Relaxed structures from a DFT study of Cu at the Σ5 (310)[001] symmetric tilt grain boundary in fcc Ir

They can include metastable forms and reference structures, such as a clean host or a free molecule. Learned potentials proposed many of the starting structures, and made any amorphous part.

A periodic cell (CuIr175), relaxed in r2SCAN with the first 24 atoms held:
176
Lattice="7.69 6.0794 0 -7.69 6.0794 0 0 0 27.5599" pbc="T T T"
Ir -0.961 2.527 0.591
Ir 2.884 2.526 0.591
Ir -0.961 8.606 0.591
Ir 2.884 8.606 0.591
Ir -6.729 6.672 1.089
Ir -2.884 6.672 1.089
Ir 0.961 6.672 1.089
Ir 4.806 6.672 1.089
Ir -4.806 4.866 1.811
Ir -0.961 4.866 1.811
Ir 2.884 4.866 1.811
Ir -0.961 10.945 1.811
Ir -0.961 1.826 25.749
Ir -4.806 7.905 25.749
Ir -0.961 7.905 25.749
Ir 2.884 7.905 25.749
Ir -2.884 3.633 26.471
Ir 0.961 3.632 26.471
Ir -2.884 9.712 26.471
Ir 0.961 9.712 26.471
Ir -4.806 5.566 26.968
Ir -0.961 5.566 26.968
Ir 2.884 5.566 26.968
Ir 6.729 5.566 26.968
Ir -2.883 3.02 2.316
Ir 0.962 3.019 2.316
Ir -2.883 9.1 2.318
Ir 0.962 9.099 2.315
Ir -0.963 1.224 2.914
Ir -4.806 7.306 2.916
Ir -0.962 7.306 2.916
Ir 2.885 7.303 2.915
Ir 4.805 5.448 3.549
Ir -6.729 5.453 3.54
Ir -2.885 5.454 3.541
Ir 0.959 5.454 3.54
Ir -0.964 3.642 4.188
Ir 2.881 3.644 4.189
Ir -0.963 9.724 4.189
Ir 2.883 9.721 4.188
Ir 0.96 1.831 4.756
Ir -2.885 7.909 4.76
Ir 0.96 7.91 4.756
Ir 4.805 7.909 4.757
Ir -4.806 6.079 5.362
Ir -0.963 6.079 5.361
Ir 2.876 6.083 5.364
Ir 6.735 6.083 5.364
Ir -2.885 4.265 5.983
Ir 0.961 4.262 5.979
Ir 4.804 4.265 5.987
Ir 0.959 10.341 5.979
Ir -0.963 2.424 6.604
Ir 2.883 2.425 6.609
Ir -0.963 8.504 6.609
Ir 2.883 8.504 6.604
Ir -6.727 6.71 7.177
Ir -2.886 6.712 7.189
Ir 0.956 6.71 7.178
Ir 4.804 6.715 7.185
Ir -4.805 4.868 7.805
Ir -0.966 4.868 7.805
Ir 2.88 4.867 7.805
Ir -0.961 10.947 7.805
Ir -2.886 3.059 8.429
Ir 0.955 3.056 8.423
Ir -2.886 9.134 8.416
Ir 0.961 9.136 8.423
Ir -0.963 1.222 9.027
Ir -4.819 7.297 9.024
Ir -0.953 7.297 9.024
Ir 2.878 7.301 9.027
Ir -6.73 5.488 9.594
Ir -2.887 5.503 9.605
Ir 0.958 5.487 9.594
Ir 4.804 5.479 9.6
Ir -0.965 3.684 10.244
Ir 2.881 3.672 10.239
Ir -0.963 9.75 10.238
Ir 2.883 9.763 10.244
Cu -2.888 7.912 10.814
Ir 0.972 1.825 10.867
Ir 0.944 7.905 10.867
Ir 4.803 7.905 10.871
Ir -4.799 6.121 11.48
Ir -0.977 6.121 11.48
Ir 2.875 6.111 11.461
Ir 6.73 6.11 11.461
Ir 4.802 4.237 11.957
Ir -2.888 4.28 11.975
Ir 0.95 4.273 11.974
Ir 0.965 10.351 11.974
Ir -0.971 2.45 12.687
Ir 2.89 2.473 12.678
Ir 2.887 8.53 12.688
Ir -0.974 8.553 12.679
Ir -6.737 6.605 13.192
Ir -2.888 6.648 13.161
Ir 0.964 6.605 13.192
Ir 4.803 6.568 13.182
Ir -2.884 3.535 14.368
Ir 0.971 3.528 14.364
Ir -2.885 9.608 14.365
Ir 0.948 9.607 14.364
Ir -4.821 5.46 14.857
Ir -0.952 5.461 14.857
Ir 2.882 5.465 14.861
Ir 6.725 5.465 14.86
Ir 0.957 1.195 15.595
Ir -2.888 7.266 15.585
Ir 0.958 7.275 15.595
Ir 4.802 7.274 15.583
Ir -0.963 3.043 16.088
Ir 2.882 3.041 16.097
Ir -0.966 9.121 16.097
Ir 2.879 9.122 16.088
Ir -2.887 4.839 16.683
Ir 0.958 4.837 16.689
Ir 4.803 4.839 16.686
Ir 0.958 10.916 16.689
Ir -4.807 6.69 17.316
Ir -0.965 6.69 17.316
Ir 2.883 6.693 17.317
Ir 6.725 6.694 17.317
Ir -2.885 2.426 17.962
Ir 0.961 2.425 17.966
Ir -2.885 8.503 17.962
Ir 0.96 8.505 17.966
Ir -4.808 4.239 18.531
Ir -0.964 4.239 18.532
Ir 2.881 4.24 18.532
Ir -0.963 10.319 18.532
Ir -6.732 6.07 19.136
Ir -2.886 6.069 19.136
Ir 0.959 6.07 19.136
Ir 4.803 6.07 19.136
Ir -0.963 1.807 19.755
Ir -4.807 7.886 19.754
Ir -0.962 7.886 19.754
Ir 2.884 7.887 19.755
Ir -2.886 3.65 20.381
Ir 0.959 3.651 20.382
Ir -2.885 9.729 20.38
Ir 0.96 9.73 20.382
Ir -4.807 5.446 20.953
Ir -0.962 5.446 20.953
Ir 2.883 5.446 20.954
Ir 6.728 5.446 20.953
Ir 0.959 1.21 21.58
Ir -2.885 7.289 21.58
Ir 0.96 7.289 21.58
Ir 4.804 7.289 21.58
Ir -0.961 3.026 22.199
Ir 2.884 3.026 22.199
Ir -0.961 9.105 22.199
Ir 2.884 9.106 22.199
Ir -2.884 4.858 22.802
Ir 0.961 4.858 22.803
Ir 4.806 4.858 22.802
Ir 0.961 10.937 22.803
Ir -4.808 6.672 23.371
Ir -0.963 6.671 23.371
Ir 2.882 6.672 23.371
Ir 6.727 6.671 23.371
Ir -2.884 2.405 24.018
Ir 0.961 2.405 24.018
Ir -2.884 8.484 24.018
Ir 0.961 8.484 24.018
Ir -4.805 4.259 24.645
Ir -0.96 4.259 24.645
Ir 2.885 4.259 24.644
Ir -0.961 10.338 24.644
Ir -6.728 6.054 25.243
Ir -2.883 6.054 25.243
Ir 0.962 6.054 25.243
Ir 4.807 6.053 25.244

A periodic cell (CuIr175), relaxed in r2SCAN with the first 24 atoms held:
176
Lattice="7.69 6.0794 0 -7.69 6.0794 0 0 0 27.5599" pbc="T T T"
Ir -0.961 2.527 0.591
Ir 2.884 2.526 0.591
Ir -0.961 8.606 0.591
Ir 2.884 8.606 0.591
Ir -6.729 6.672 1.089
Ir -2.884 6.672 1.089
Ir 0.961 6.672 1.089
Ir 4.806 6.672 1.089
Ir -4.806 4.866 1.811
Ir -0.961 4.866 1.811
Ir 2.884 4.866 1.811
Ir -0.961 10.945 1.811
Ir -0.961 1.826 25.749
Ir -4.806 7.905 25.749
Ir -0.961 7.905 25.749
Ir 2.884 7.905 25.749
Ir -2.884 3.633 26.471
Ir 0.961 3.632 26.471
Ir -2.884 9.712 26.471
Ir 0.961 9.712 26.471
Ir -4.806 5.566 26.968
Ir -0.961 5.566 26.968
Ir 2.884 5.566 26.968
Ir 6.729 5.566 26.968
Ir -2.883 3.015 2.318
Ir 0.962 3.017 2.317
Ir -2.883 9.095 2.316
Ir 0.962 9.096 2.317
Ir -0.958 1.221 2.915
Ir -4.806 7.301 2.916
Ir -0.962 7.301 2.916
Ir 2.881 7.301 2.915
Ir -6.73 5.447 3.543
Ir -2.886 5.447 3.543
Ir 0.96 5.447 3.542
Ir 4.805 5.449 3.544
Ir -0.965 3.633 4.19
Ir 2.881 3.637 4.191
Ir -0.963 9.716 4.191
Ir 2.883 9.713 4.191
Ir 0.961 1.822 4.759
Ir -2.884 7.903 4.76
Ir 0.959 7.901 4.758
Ir 4.806 7.898 4.769
Ir -4.806 6.07 5.361
Ir -0.963 6.07 5.362
Ir 2.885 6.071 5.364
Ir 6.726 6.071 5.364
Ir -2.885 4.251 5.982
Ir 0.958 4.256 5.98
Ir 4.804 4.251 5.983
Ir 0.961 10.335 5.98
Ir -0.955 2.415 6.617
Ir 2.882 2.413 6.609
Ir -0.963 8.492 6.609
Ir 2.874 8.495 6.618
Ir -6.73 6.692 7.179
Ir -2.886 6.698 7.182
Ir 0.959 6.692 7.179
Ir 4.804 6.692 7.189
Ir -4.805 4.855 7.804
Ir -0.966 4.854 7.804
Ir 2.883 4.851 7.813
Ir -0.965 10.929 7.813
Ir -2.887 3.046 8.436
Ir 0.954 3.036 8.42
Ir -2.887 9.123 8.443
Ir 0.964 9.116 8.42
Ir -0.967 1.202 9.031
Ir -4.807 7.29 9.029
Ir -0.966 7.29 9.029
Ir 2.883 7.282 9.031
Ir -6.731 5.476 9.597
Ir -2.886 5.485 9.604
Ir 0.959 5.476 9.597
Ir 4.804 5.463 9.598
Ir -0.964 3.657 10.245
Ir 2.881 9.737 10.245
Ir 2.866 3.652 10.253
Ir -0.948 9.731 10.252
Ir 0.96 1.81 10.873
Ir -2.887 7.893 10.864
Ir 0.954 7.889 10.874
Ir 4.802 7.862 10.888
Ir -4.81 6.094 11.465
Ir -0.966 6.095 11.466
Ir 2.86 6.101 11.457
Ir 6.743 6.1 11.457
Cu 4.802 4.25 11.925
Ir -2.889 4.243 11.969
Ir 0.966 4.245 11.97
Ir 0.948 10.325 11.971
Ir -0.972 2.431 12.709
Ir 2.878 2.425 12.709
Ir -0.961 8.502 12.711
Ir 2.888 8.511 12.71
Ir 4.803 6.491 13.168
Ir -6.722 6.592 13.19
Ir -2.888 6.589 13.183
Ir 0.949 6.59 13.19
Ir -2.886 9.668 14.301
Ir -2.885 3.567 14.37
Ir 0.955 3.558 14.372
Ir 0.965 9.638 14.373
Ir 2.874 5.482 14.844
Ir 6.733 5.482 14.843
Ir -4.809 5.49 14.866
Ir -0.965 5.489 14.866
Ir 0.956 1.217 15.587
Ir -2.887 7.309 15.577
Ir 0.959 7.296 15.586
Ir 4.802 7.297 15.562
Ir -0.967 3.063 16.088
Ir 2.889 3.07 16.071
Ir 2.884 9.143 16.089
Ir -0.973 9.151 16.07
Ir -2.887 4.866 16.69
Ir 0.958 4.861 16.69
Ir 4.803 4.86 16.674
Ir 0.958 10.94 16.69
Ir -4.807 6.716 17.31
Ir -0.966 6.717 17.31
Ir 2.885 6.71 17.306
Ir 6.722 6.71 17.306
Ir -2.885 2.444 17.956
Ir 0.964 2.447 17.957
Ir -2.884 8.527 17.956
Ir 0.957 8.526 17.957
Ir -4.808 4.257 18.529
Ir -0.964 4.257 18.529
Ir 2.882 4.257 18.524
Ir -0.965 10.337 18.524
Ir -6.732 6.088 19.131
Ir -2.887 6.089 19.132
Ir 0.958 6.088 19.131
Ir 4.803 6.086 19.126
Ir -0.961 1.823 19.747
Ir -0.962 7.903 19.75
Ir 2.881 7.902 19.747
Ir -4.807 7.903 19.75
Ir -2.885 3.664 20.377
Ir 0.961 3.665 20.378
Ir -2.885 9.744 20.377
Ir 0.959 9.745 20.378
Ir -4.807 5.46 20.95
Ir -0.962 5.46 20.949
Ir 2.883 5.46 20.948
Ir 6.727 5.46 20.948
Ir 0.96 1.222 21.577
Ir -2.886 7.301 21.578
Ir 0.959 7.301 21.577
Ir 4.804 7.301 21.574
Ir -0.961 3.035 22.195
Ir 2.884 3.036 22.197
Ir -0.962 9.116 22.197
Ir 2.884 9.115 22.195
Ir -2.884 4.866 22.799
Ir 0.961 4.866 22.8
Ir 4.806 4.867 22.799
Ir 0.96 10.946 22.8
Ir -4.808 6.679 23.369
Ir -0.963 6.678 23.369
Ir 2.882 6.679 23.367
Ir 6.727 6.679 23.368
Ir -2.884 2.41 24.017
Ir 0.961 2.41 24.017
Ir -2.884 8.49 24.018
Ir 0.961 8.49 24.018
Ir -4.806 4.263 24.643
Ir -0.96 4.262 24.642
Ir 2.885 4.263 24.643
Ir -0.961 10.342 24.643
Ir -6.728 6.057 25.242
Ir -2.883 6.056 25.242
Ir 0.962 6.057 25.242
Ir 4.807 6.057 25.242

A periodic cell (CuIr175), relaxed in r2SCAN with the first 24 atoms held:
176
Lattice="7.69 6.0794 0 -7.69 6.0794 0 0 0 27.5599" pbc="T T T"
Ir -0.961 2.527 0.591
Ir 2.884 2.526 0.591
Ir -0.961 8.606 0.591
Ir 2.884 8.606 0.591
Ir -6.729 6.672 1.089
Ir -2.884 6.672 1.089
Ir 0.961 6.672 1.089
Ir 4.806 6.672 1.089
Ir -4.806 4.866 1.811
Ir -0.961 4.866 1.811
Ir 2.884 4.866 1.811
Ir -0.961 10.945 1.811
Ir -0.961 1.826 25.749
Ir -4.806 7.905 25.749
Ir -0.961 7.905 25.749
Ir 2.884 7.905 25.749
Ir -2.884 3.633 26.471
Ir 0.961 3.632 26.471
Ir -2.884 9.712 26.471
Ir 0.961 9.712 26.471
Ir -4.806 5.566 26.968
Ir -0.961 5.566 26.968
Ir 2.884 5.566 26.968
Ir 6.729 5.566 26.968
Ir -2.882 3.018 2.316
Ir 0.961 3.017 2.316
Ir -2.884 9.096 2.316
Ir 0.963 9.095 2.316
Ir -0.962 1.222 2.915
Ir -4.807 7.301 2.914
Ir -0.961 7.301 2.914
Ir 2.884 7.301 2.914
Ir -6.732 5.448 3.541
Ir -2.887 5.448 3.541
Ir 0.96 5.448 3.541
Ir 4.806 5.448 3.542
Ir -0.964 3.637 4.188
Ir 2.881 3.635 4.187
Ir -0.963 9.71 4.195
Ir 2.882 9.715 4.188
Ir 0.961 1.823 4.758
Ir -2.887 7.902 4.756
Ir 0.962 7.903 4.756
Ir 4.805 7.903 4.758
Ir -4.808 6.072 5.359
Ir -0.962 6.071 5.36
Ir 2.883 6.071 5.359
Ir 6.727 6.071 5.36
Ir -2.884 4.253 5.981
Ir 0.958 4.254 5.981
Ir 4.798 4.259 5.985
Ir 0.965 10.339 5.985
Ir -0.963 2.413 6.608
Ir 2.884 2.414 6.608
Ir -0.963 8.497 6.594
Ir 2.879 8.493 6.608
Ir -6.729 6.696 7.177
Ir -2.884 6.697 7.181
Ir 0.956 6.698 7.182
Ir 4.801 6.696 7.177
Ir -4.8 4.856 7.807
Ir -0.963 4.855 7.816
Ir 2.875 4.856 7.807
Ir -0.964 10.94 7.811
Ir -2.884 3.038 8.424
Ir 0.957 3.038 8.424
Ir -2.881 9.114 8.424
Ir 0.953 9.115 8.424
Ir -0.964 1.207 9.028
Ir -4.805 7.288 9.026
Ir -0.964 7.29 9.019
Ir 2.877 7.288 9.026
Ir -6.729 5.47 9.592
Ir -2.883 5.468 9.598
Ir 0.956 5.469 9.597
Ir 4.802 5.471 9.593
Ir 2.883 3.656 10.239
Ir 2.878 9.736 10.238
Ir -0.965 3.641 10.25
Ir -0.964 9.724 10.254
Ir 0.965 1.807 10.867
Ir -2.87 7.886 10.869
Ir 0.94 7.885 10.871
Ir 4.795 7.887 10.866
Cu -0.965 6.053 11.442
Ir -4.79 6.098 11.467
Ir 2.859 6.099 11.467
Ir 6.724 6.094 11.462
Ir -2.909 4.246 11.971
Ir 0.977 4.247 11.971
Ir 4.799 4.246 11.97
Ir 0.959 10.326 11.97
Ir -0.965 2.448 12.678
Ir 2.887 2.441 12.696
Ir 2.873 8.52 12.695
Ir -0.967 8.554 12.716
Ir -6.728 6.585 13.184
Ir -2.849 6.576 13.162
Ir 0.919 6.576 13.163
Ir 4.799 6.585 13.184
Ir -2.882 3.556 14.371
Ir 0.957 3.557 14.371
Ir -2.888 9.634 14.37
Ir 0.964 9.633 14.37
Ir -4.808 5.483 14.862
Ir -0.963 5.484 14.862
Ir 2.881 5.484 14.861
Ir 6.727 5.495 14.867
Ir 0.959 1.215 15.585
Ir -2.879 7.289 15.574
Ir 0.95 7.289 15.575
Ir 4.802 7.295 15.585
Ir -0.964 3.063 16.095
Ir 2.88 3.062 16.088
Ir -0.964 9.142 16.084
Ir 2.882 9.141 16.088
Ir -2.888 4.857 16.693
Ir 0.959 4.857 16.693
Ir 4.801 4.859 16.688
Ir 0.96 10.939 16.688
Ir -4.805 6.712 17.311
Ir -0.964 6.708 17.313
Ir 2.878 6.712 17.312
Ir 6.727 6.71 17.317
Ir -2.884 2.442 17.964
Ir 0.961 2.441 17.964
Ir -2.885 8.521 17.958
Ir 0.961 8.521 17.958
Ir -4.809 4.254 18.532
Ir -0.963 4.255 18.533
Ir 2.882 4.254 18.532
Ir -0.964 10.334 18.526
Ir -6.73 6.085 19.134
Ir -2.886 6.086 19.135
Ir 0.959 6.086 19.134
Ir 4.803 6.085 19.135
Ir -0.962 1.821 19.754
Ir -4.806 7.9 19.754
Ir -0.962 7.901 19.752
Ir 2.882 7.9 19.754
Ir -2.886 3.663 20.381
Ir 0.96 3.663 20.381
Ir -2.885 9.741 20.378
Ir 0.96 9.741 20.378
Ir -4.807 5.458 20.952
Ir -0.962 5.458 20.953
Ir 2.883 5.458 20.953
Ir 6.728 5.457 20.951
Ir 0.96 1.22 21.579
Ir -2.885 7.299 21.579
Ir 0.959 7.299 21.579
Ir 4.805 7.3 21.579
Ir -0.961 3.035 22.199
Ir 2.884 3.034 22.198
Ir -0.961 9.114 22.198
Ir 2.884 9.114 22.198
Ir -2.884 4.865 22.802
Ir 0.961 4.865 22.802
Ir 4.806 4.865 22.801
Ir 0.961 10.944 22.801
Ir -4.807 6.678 23.37
Ir -0.963 6.678 23.371
Ir 2.882 6.678 23.37
Ir 6.727 6.678 23.369
Ir -2.884 2.409 24.019
Ir 0.961 2.41 24.019
Ir -2.884 8.489 24.019
Ir 0.961 8.489 24.019
Ir -4.805 4.262 24.644
Ir -0.96 4.263 24.645
Ir 2.885 4.262 24.644
Ir -0.96 10.342 24.643
Ir -6.728 6.056 25.243
Ir -2.883 6.056 25.244
Ir 0.963 6.056 25.243
Ir 4.807 6.056 25.242

A periodic cell (CuIr175), relaxed in r2SCAN with the first 24 atoms held:
176
Lattice="7.69 6.0794 0 -7.69 6.0794 0 0 0 27.5599" pbc="T T T"
Ir -0.961 2.527 0.591
Ir 2.884 2.526 0.591
Ir -0.961 8.606 0.591
Ir 2.884 8.606 0.591
Ir -6.729 6.672 1.089
Ir -2.884 6.672 1.089
Ir 0.961 6.672 1.089
Ir 4.806 6.672 1.089
Ir -4.806 4.866 1.811
Ir -0.961 4.866 1.811
Ir 2.884 4.866 1.811
Ir -0.961 10.945 1.811
Ir -0.961 1.826 25.749
Ir -4.806 7.905 25.749
Ir -0.961 7.905 25.749
Ir 2.884 7.905 25.749
Ir -2.884 3.633 26.471
Ir 0.961 3.632 26.471
Ir -2.884 9.712 26.471
Ir 0.961 9.712 26.471
Ir -4.806 5.566 26.968
Ir -0.961 5.566 26.968
Ir 2.884 5.566 26.968
Ir 6.729 5.566 26.968
Ir -2.883 3.017 2.316
Ir 0.962 3.017 2.318
Ir -2.883 9.096 2.32
Ir 0.962 9.096 2.318
Ir -0.962 1.222 2.916
Ir -4.806 7.302 2.915
Ir -0.962 7.302 2.915
Ir 2.884 7.302 2.916
Ir -6.731 5.449 3.542
Ir -2.885 5.449 3.542
Ir 0.96 5.449 3.542
Ir 4.805 5.448 3.543
Ir -0.964 3.637 4.19
Ir 2.881 3.637 4.192
Ir -0.962 9.716 4.191
Ir 2.882 9.716 4.19
Ir 0.961 1.824 4.76
Ir -2.885 7.904 4.761
Ir 0.96 7.904 4.76
Ir 4.805 7.904 4.759
Ir -4.808 6.073 5.361
Ir -0.961 6.073 5.361
Ir 2.885 6.071 5.363
Ir 6.725 6.071 5.363
Ir -2.886 4.258 5.981
Ir 0.957 4.257 5.982
Ir 4.804 4.253 5.993
Ir 0.961 10.336 5.982
Ir -0.964 2.416 6.609
Ir 2.881 2.416 6.61
Ir -0.962 8.496 6.61
Ir 2.883 8.496 6.608
Ir -6.732 6.7 7.178
Ir -2.886 6.697 7.18
Ir 0.96 6.7 7.178
Ir 4.804 6.699 7.182
Ir -4.807 4.859 7.808
Ir -0.964 4.859 7.808
Ir 2.873 4.858 7.816
Ir -0.954 10.938 7.815
Ir -2.887 3.045 8.427
Ir 0.958 3.04 8.427
Ir -2.886 9.121 8.429
Ir 0.959 9.12 8.426
Ir -0.963 1.212 9.027
Ir -4.805 7.288 9.038
Ir -0.968 7.288 9.038
Ir 2.88 7.292 9.026
Ir -6.723 5.481 9.602
Ir -2.886 5.48 9.618
Ir 0.953 5.481 9.602
Ir 4.804 5.487 9.602
Ir 2.88 3.658 10.248
Ir -0.962 9.738 10.247
Ir -0.967 3.673 10.251
Ir 2.884 9.752 10.251
Ir 0.962 1.816 10.87
Ir -2.887 7.896 10.863
Ir 0.953 7.895 10.87
Ir 4.802 7.893 10.868
Ir -4.809 6.086 11.481
Ir -0.968 6.086 11.481
Ir 2.878 6.101 11.465
Ir 6.726 6.1 11.465
Ir -2.888 4.24 11.971
Ir 0.966 4.245 11.976
Ir 4.801 4.243 11.967
Ir 0.946 10.324 11.976
Ir -0.959 2.429 12.694
Ir 2.88 2.46 12.705
Ir -0.966 8.541 12.707
Ir 2.874 8.508 12.694
Cu -2.887 6.545 13.203
Ir -6.729 6.593 13.184
Ir 0.955 6.593 13.184
Ir 4.803 6.585 13.189
Ir 0.953 3.548 14.371
Ir -2.884 3.551 14.363
Ir -2.884 9.632 14.364
Ir 0.968 9.626 14.371
Ir -4.827 5.477 14.863
Ir -0.946 5.477 14.863
Ir 2.881 5.486 14.861
Ir 6.726 5.486 14.861
Ir 0.953 1.212 15.586
Ir -2.888 7.297 15.56
Ir 0.961 7.292 15.587
Ir 4.802 7.288 15.588
Ir -0.973 3.058 16.089
Ir 2.879 3.063 16.081
Ir -0.963 9.143 16.082
Ir 2.889 9.136 16.089
Ir -2.887 4.867 16.673
Ir 0.948 4.856 16.684
Ir 4.803 4.853 16.689
Ir 0.968 10.935 16.683
Ir -4.802 6.707 17.299
Ir -0.971 6.706 17.299
Ir 2.881 6.708 17.317
Ir 6.727 6.708 17.317
Ir -2.884 2.438 17.964
Ir 0.961 2.439 17.962
Ir -2.884 8.519 17.951
Ir 0.96 8.518 17.962
Ir -4.805 4.254 18.529
Ir -0.967 4.254 18.529
Ir 2.873 4.253 18.522
Ir -0.956 10.332 18.522
Ir -6.731 6.083 19.132
Ir -2.887 6.086 19.128
Ir 0.957 6.084 19.132
Ir 4.803 6.081 19.134
Ir -4.808 7.899 19.75
Ir -0.962 1.819 19.752
Ir -0.962 7.898 19.75
Ir 2.882 7.898 19.752
Ir -2.885 3.661 20.38
Ir 0.957 3.661 20.379
Ir -2.886 9.735 20.368
Ir 0.961 9.74 20.379
Ir -4.806 5.457 20.95
Ir -0.963 5.457 20.95
Ir 2.883 5.454 20.949
Ir 6.728 5.454 20.949
Ir 0.96 1.218 21.578
Ir -2.885 7.296 21.576
Ir 0.959 7.297 21.578
Ir 4.804 7.296 21.577
Ir -0.962 3.033 22.198
Ir 2.884 3.033 22.196
Ir -0.961 9.113 22.196
Ir 2.884 9.113 22.198
Ir -2.884 4.864 22.802
Ir 0.96 4.864 22.801
Ir 4.806 4.864 22.797
Ir 0.962 10.943 22.801
Ir -4.808 6.677 23.369
Ir -0.963 6.677 23.369
Ir 2.882 6.676 23.369
Ir 6.727 6.676 23.369
Ir -2.884 2.408 24.018
Ir 0.962 2.409 24.017
Ir -2.884 8.489 24.017
Ir 0.96 8.488 24.017
Ir -4.805 4.262 24.644
Ir -0.96 4.261 24.644
Ir 2.885 4.261 24.642
Ir -0.961 10.34 24.642
Ir -6.728 6.056 25.242
Ir -2.883 6.056 25.243
Ir 0.962 6.055 25.242
Ir 4.807 6.056 25.243

A periodic cell (CuIr176), relaxed in r2SCAN with the first 24 atoms held:
177
Lattice="7.69 6.0794 0 -7.69 6.0794 0 0 0 27.5599" pbc="T T T"
Ir -0.961 2.527 0.591
Ir 2.884 2.526 0.591
Ir -0.961 8.606 0.591
Ir 2.884 8.606 0.591
Ir -6.729 6.672 1.089
Ir -2.884 6.672 1.089
Ir 0.961 6.672 1.089
Ir 4.806 6.672 1.089
Ir -4.806 4.866 1.811
Ir -0.961 4.866 1.811
Ir 2.884 4.866 1.811
Ir -0.961 10.945 1.811
Ir -0.961 1.826 25.749
Ir -4.806 7.905 25.749
Ir -0.961 7.905 25.749
Ir 2.884 7.905 25.749
Ir -2.884 3.633 26.471
Ir 0.961 3.632 26.471
Ir -2.884 9.712 26.471
Ir 0.961 9.712 26.471
Ir -4.806 5.566 26.968
Ir -0.961 5.566 26.968
Ir 2.884 5.566 26.968
Ir 6.729 5.566 26.968
Ir -2.883 3.014 2.308
Ir 0.963 3.016 2.309
Ir -2.884 9.095 2.309
Ir 0.963 9.094 2.308
Ir -0.959 1.22 2.906
Ir -4.806 7.297 2.907
Ir -0.963 7.299 2.906
Ir 2.884 7.294 2.912
Ir -6.73 5.446 3.531
Ir -2.886 5.446 3.531
Ir 0.957 5.444 3.534
Ir 4.808 5.443 3.534
Ir -0.963 3.629 4.175
Ir 2.882 3.63 4.182
Ir -0.963 9.709 4.175
Ir 2.882 9.71 4.172
Ir 0.964 1.816 4.747
Ir -2.887 7.895 4.747
Ir 0.958 7.896 4.741
Ir 4.807 7.896 4.741
Ir -4.807 6.064 5.348
Ir -0.966 6.063 5.345
Ir 6.732 6.063 5.344
Ir 2.883 6.057 5.355
Ir -2.886 4.245 5.96
Ir 0.956 4.245 5.968
Ir 4.808 4.245 5.967
Ir 0.961 10.325 5.959
Ir -0.954 2.407 6.585
Ir 2.881 2.399 6.598
Ir -0.971 8.486 6.584
Ir 2.883 8.478 6.566
Ir -6.727 6.684 7.163
Ir -2.889 6.683 7.164
Ir 0.942 6.691 7.161
Ir 4.821 6.691 7.161
Ir -4.808 4.842 7.785
Ir -0.972 4.84 7.783
Ir 2.882 4.845 7.771
Ir -0.955 10.919 7.782
Ir -2.906 3.019 8.377
Ir 0.97 3.026 8.419
Ir -2.899 9.105 8.42
Ir 0.977 9.099 8.377
Ir -0.955 1.196 8.992
Ir -4.81 7.287 9.049
Ir -0.973 7.276 8.992
Ir 2.88 7.274 8.985
Ir 0.966 5.448 9.56
Ir 4.797 5.448 9.559
Ir -6.712 5.462 9.581
Ir -2.905 5.463 9.581
Ir -1.002 3.621 10.175
Ir -0.926 9.701 10.174
Ir 2.881 9.709 10.211
Ir 2.883 3.654 10.254
Ir 4.792 7.849 10.833
Ir 0.97 7.851 10.832
Ir 0.966 1.798 10.863
Ir -2.898 7.876 10.863
Ir -0.968 6.078 11.397
Ir 2.88 6.103 11.408
Ir 6.728 6.078 11.398
Ir -4.81 6.094 11.468
Ir -2.894 4.192 11.934
Ir 0.758 4.241 11.924
Ir 5.001 4.24 11.923
Ir 0.959 10.272 11.934
Ir -0.978 2.394 12.658
Ir -0.951 8.472 12.658
Ir 2.881 8.501 12.675
Cu 2.88 4.062 12.965
Ir -6.856 6.445 13.183
Ir -2.761 6.442 13.184
Ir 0.943 6.566 13.185
Ir 4.819 6.567 13.186
Ir -4.808 7.842 13.836
Ir -2.886 3.55 14.367
Ir 0.856 3.597 14.384
Ir 0.961 9.63 14.367
Ir -2.784 9.676 14.383
Ir -4.81 5.424 14.878
Ir -0.973 5.503 14.933
Ir 6.734 5.504 14.931
Ir 2.88 5.589 14.941
Ir 0.948 1.242 15.563
Ir -2.88 7.32 15.563
Ir 0.957 7.303 15.607
Ir 4.802 7.304 15.608
Ir -0.989 3.064 16.138
Ir 2.88 3.113 16.12
Ir -0.941 9.144 16.138
Ir 2.88 9.129 16.12
Ir -2.895 4.862 16.713
Ir 0.958 4.874 16.736
Ir 4.803 4.875 16.734
Ir 0.965 10.941 16.713
Ir -4.809 6.717 17.34
Ir -0.967 6.716 17.337
Ir 6.729 6.717 17.338
Ir 2.881 6.705 17.368
Ir -2.892 2.45 17.988
Ir 0.963 2.452 17.978
Ir -2.888 8.532 17.978
Ir 0.967 8.529 17.987
Ir -4.809 4.262 18.55
Ir -0.97 4.267 18.555
Ir 2.881 4.258 18.572
Ir -0.958 10.347 18.555
Ir -6.729 6.093 19.148
Ir -2.89 6.094 19.148
Ir 0.968 6.09 19.175
Ir 4.795 6.09 19.174
Ir -0.96 1.827 19.77
Ir -4.808 7.906 19.771
Ir -0.965 7.906 19.769
Ir 2.883 7.913 19.791
Ir -2.884 3.668 20.399
Ir 0.959 3.668 20.398
Ir -2.885 9.747 20.398
Ir 0.958 9.747 20.398
Ir -4.808 5.461 20.967
Ir -0.965 5.465 20.967
Ir 2.883 5.471 20.987
Ir 6.73 5.465 20.967
Ir 0.96 1.222 21.592
Ir -2.885 7.302 21.591
Ir 0.956 7.308 21.599
Ir 4.809 7.308 21.599
Ir -0.96 3.042 22.214
Ir 2.884 3.037 22.209
Ir -0.962 9.122 22.214
Ir 2.885 9.121 22.218
Ir -2.884 4.87 22.814
Ir 0.962 4.87 22.814
Ir 4.805 4.87 22.814
Ir 0.961 10.949 22.814
Ir -4.808 6.68 23.379
Ir -0.963 6.681 23.38
Ir 2.882 6.682 23.387
Ir 6.728 6.681 23.381
Ir -2.884 2.416 24.031
Ir 0.961 2.412 24.024
Ir -2.884 8.492 24.024
Ir 0.961 8.495 24.031
Ir -4.806 4.265 24.652
Ir -0.961 4.265 24.653
Ir 2.885 4.263 24.652
Ir -0.96 10.344 24.653
Ir -6.727 6.06 25.25
Ir -2.883 6.061 25.25
Ir 0.961 6.059 25.25
Ir 4.808 6.058 25.25
